Relaxed crystal structures

BeN2 (P63/m), relaxed in r2SCAN+rVV10:
{"group": "P6_3/m", "cell": {"a": 4.516, "c": 6.318}, "sites": [["Be", "2a", 0, 0, 0.25], ["Be", "2d", "2/3", "1/3", 0.25], ["N", "2c", "1/3", "2/3", 0.25], ["N", "6h", 0.6245, 0.6666, 0.25]]}

BeSiN2 (P-3m1), relaxed in r2SCAN+rVV10:
{"group": "P-3m1", "cell": {"a": 2.9, "c": 9.587}, "sites": [["Be", "2d", "2/3", "1/3", 0.073], ["N", "2d", "1/3", "2/3", 0.1133], ["Si", "2d", "1/3", "2/3", 0.295], ["N", "2d", "2/3", "1/3", 0.3482]]}

MgGe2N2 (P-3m1), relaxed in r2SCAN+rVV10:
{"group": "P-3m1", "cell": {"a": 3.008, "c": 8.597}, "sites": [["Mg", "1a", 0, 0, 0], ["N", "2d", "1/3", "2/3", 0.1574], ["Ge", "2d", "2/3", "1/3", 0.2891]]}

MgAl2Ge2N4 (P-3m1), relaxed in r2SCAN+rVV10:
{"group": "P-3m1", "cell": {"a": 3.03, "c": 13.81}, "sites": [["Mg", "1a", 0, 0, 0], ["N", "2d", "1/3", "2/3", 0.1015], ["Al", "2d", "2/3", "1/3", 0.1626], ["N", "2d", "2/3", "1/3", 0.2931], ["Ge", "2d", "1/3", "2/3", 0.368]]}

BeGeN2 (P-3m1), relaxed in r2SCAN+rVV10:
{"group": "P-3m1", "cell": {"a": 3.01, "c": 9.828}, "sites": [["Be", "2d", "2/3", "1/3", 0.0708], ["N", "2d", "1/3", "2/3", 0.109], ["Ge", "2d", "1/3", "2/3", 0.2985], ["N", "2d", "2/3", "1/3", 0.3596]]}

Li2FeN2 (Ibam), relaxed in r2SCAN+rVV10:
{"group": "Ibam", "cell": {"a": 4.72, "b": 8.693, "c": 4.873}, "sites": [["Fe", "4a", 0, 0, 0.25], ["Li", "8g", 0, 0.3013, 0.25], ["N", "8j", 0.1673, 0.13, 0]]}

Li2FeN2 (Ibam), no spin, relaxed in r2SCAN+rVV10:
{"group": "Ibam", "cell": {"a": 4.819, "b": 8.348, "c": 4.709}, "sites": [["Fe", "4a", 0, 0, 0.25], ["Li", "8g", 0, 0.3053, 0.25], ["N", "8j", 0.1836, 0.1247, 0]]}

LiNbN2 (P-3m1), relaxed in r2SCAN:
{"group": "P-3m1", "cell": {"a": 3.146, "c": 10.428}, "sites": [["Li", "2d", "2/3", "1/3", 0.0655], ["N", "2d", "1/3", "2/3", 0.1446], ["Nb", "2c", 0, 0, 0.2705], ["N", "2d", "2/3", "1/3", 0.3528]]}

NaNbN2 (P63/mmc), relaxed in r2SCAN+rVV10:
{"group": "P6_3/mmc", "cell": {"a": 3.118, "c": 11.267}, "sites": [["Nb", "2a", 0, 0, 0], ["Na", "2d", "2/3", "1/3", 0.25], ["N", "4f", "1/3", "2/3", 0.0969]]}

LiNbN2 (P63/mmc), relaxed in r2SCAN+rVV10:
{"group": "P6_3/mmc", "cell": {"a": 3.077, "c": 10.253}, "sites": [["Nb", "2a", 0, 0, 0], ["Li", "2d", "2/3", "1/3", 0.25], ["N", "4f", "1/3", "2/3", 0.1078]]}

LiNbN2 (P3m1), relaxed in r2SCAN:
{"group": "P3m1", "cell": {"a": 3.106, "c": 5.338}, "sites": [["Nb", "1a", 0, 0, 0], ["N", "1b", "1/3", "2/3", 0.2215], ["Li", "1c", "2/3", "1/3", 0.4391], ["N", "1c", "2/3", "1/3", 0.8127]]}

LiNbN2 (Pc), relaxed in r2SCAN:
{"group": "Pc", "cell": {"a": 5.342, "b": 3.118, "c": 5.426, "beta": 90.69}, "sites": [["Nb", "2a", 0, 0.2935, 0], ["N", "2a", 0.2216, 0.272, 0.3345], ["Li", "2a", 0.4396, 0.2346, 0.6715], ["N", "2a", 0.8114, 0.2592, 0.6677]]}

LiNbN2 (P3), relaxed in r2SCAN:
{"group": "P3", "cell": {"a": 6.251, "c": 5.348}, "sites": [["Nb", "1a", 0, 0, 0], ["Nb", "3d", 0.5223, -0.0027, 0.0298], ["N", "1c", "2/3", "1/3", 0.2404], ["N", "3d", 0.1776, 0.3328, 0.245], ["N", "1b", "1/3", "2/3", 0.8394], ["N", "3d", 0.3292, 0.1722, 0.8311], ["Li", "1b", "1/3", "2/3", 0.4697], ["Li", "3d", 0.3309, 0.1568, 0.4594]]}

LiNbN2 (Pc), relaxed in r2SCAN+rVV10:
{"group": "Pc", "cell": {"a": 5.318, "b": 3.109, "c": 5.41, "beta": 90.67}, "sites": [["Nb", "2a", 0, 0.2893, 0], ["N", "2a", 0.2227, 0.27, 0.3351], ["Li", "2a", 0.4396, 0.2353, 0.6717], ["N", "2a", 0.8105, 0.2584, 0.6675]]}

LiTaN2 (P3m1), relaxed in r2SCAN:
{"group": "P3m1", "cell": {"a": 3.103, "c": 5.343}, "sites": [["Ta", "1a", 0, 0, 0], ["N", "1b", "1/3", "2/3", 0.2196], ["Li", "1c", "2/3", "1/3", 0.4403], ["N", "1c", "2/3", "1/3", 0.8122]]}

LiNbN2 (R-3m), relaxed in r2SCAN+rVV10:
{"group": "R-3m", "cell": {"a": 3.07, "c": 31.563}, "sites": [["Nb", "3a", 0, 0, 0], ["Nb", "3b", 0, 0, 0.5], ["Li", "6c", 0, 0, 0.0866], ["N", "6c", 0, 0, 0.2977], ["N", "6c", 0, 0, 0.2019]]}
